Relaxed structures from a DFT study of these cases:
- bulk wurtzite Ga0.67Sc0.33N; ordered alloy with zigzag chains of the rarer cation, stress-free
- bulk NiAs-type MoN; stress-free
- a shorted capacitor of wurtzite Ga0.67Sc0.33N (0001) between N-ended MoN(0001) electrodes; 8 cation planes thick, ordered alloy with zigzag chains of the rarer cation, NiAs-type MoN strained to fit the film, abrupt single-domain model

They can include metastable forms, forms that only their symmetry keeps from distorting, and reference structures, such as a clean host or a free molecule. Many lattices were held, and may come from another functional. Learned potentials proposed many of the starting structures, and made any amorphous part.

A periodic stack of film and electrode (16 Ga, 12 Mo, 40 N and 8 Sc atoms), relaxed in r2SCAN+rVV10 with its third lattice vector free:
76
Lattice="5.7246 0 0 -2.8623 4.9581 0 1.6075 1.7424 30.496" pbc="T T T"
Ga 2.875 1.647 0.048
Ga -0.007 3.333 0.05
N 1.938 0.015 0.056
N 2.983 1.848 1.947
N 0.115 3.13 1.949
N 2.669 4.967 1.951
Sc -0.948 4.969 2.318
Ga 4.776 1.669 2.61
Ga 1.913 3.305 2.605
N 4.719 1.752 4.542
N 1.857 3.224 4.538
N -0.865 4.968 4.541
Ga 2.864 1.666 5.125
Ga 0.003 3.312 5.124
Sc 2.851 4.966 5.107
N 2.929 1.746 7.085
N 0.068 3.231 7.085
N 2.803 4.966 7.234
Ga 4.772 1.698 7.707
Ga 1.908 3.278 7.711
Sc -0.891 4.967 7.726
N 4.695 1.761 9.657
N 1.832 3.21 9.662
N -0.88 4.965 9.862
Ga 2.871 1.709 10.313
Ga 0.005 3.26 10.312
Sc 2.784 4.966 10.27
N 2.951 1.786 12.255
N 0.082 3.186 12.254
N 2.759 4.968 12.406
Sc -0.886 4.966 12.757
Ga 4.764 1.701 12.929
Ga 1.9 3.273 12.91
N 4.698 1.771 14.893
N 1.834 3.196 14.856
N -0.83 4.964 14.854
Sc 2.862 4.949 15.343
Ga 2.835 1.658 15.484
Ga 0 3.326 15.486
N 2.785 4.958 17.449
N 2.869 1.725 17.455
N 0.029 3.268 17.457
Ga 4.758 1.66 17.836
Ga 1.898 3.322 18.031
Sc -0.975 4.972 18.372
N 1.917 3.335 20.018
N 4.755 3.367 20.069
N 0.463 5.782 20.074
N 3.386 5.809 20.068
Mo 0.477 2.512 21.266
Mo 3.35 2.498 21.275
Mo 1.916 4.997 21.272
Mo -0.945 4.988 21.355
N 1.922 3.346 22.608
N 4.784 3.324 22.707
N 3.324 5.829 22.685
N 0.482 5.819 22.753
Mo 6.319 2.523 24.108
Mo 3.275 2.608 24.127
Mo 1.967 4.908 24.137
Mo 4.666 4.991 24.159
N 4.766 1.694 25.486
N 1.942 1.687 25.574
N 0.467 4.174 25.581
N 3.332 4.173 25.667
Mo 6.194 2.498 26.907
Mo 3.356 2.515 26.986
Mo 1.895 5.033 26.993
Mo 4.785 5.024 26.992
N 4.783 1.718 28.142
N 1.917 1.72 28.152
N 0.476 4.055 28.293
N 3.327 4.362 28.33
N 0.514 3.732 29.651
N 3.36 4.719 29.67
Sc 7.283 1.757 30.275
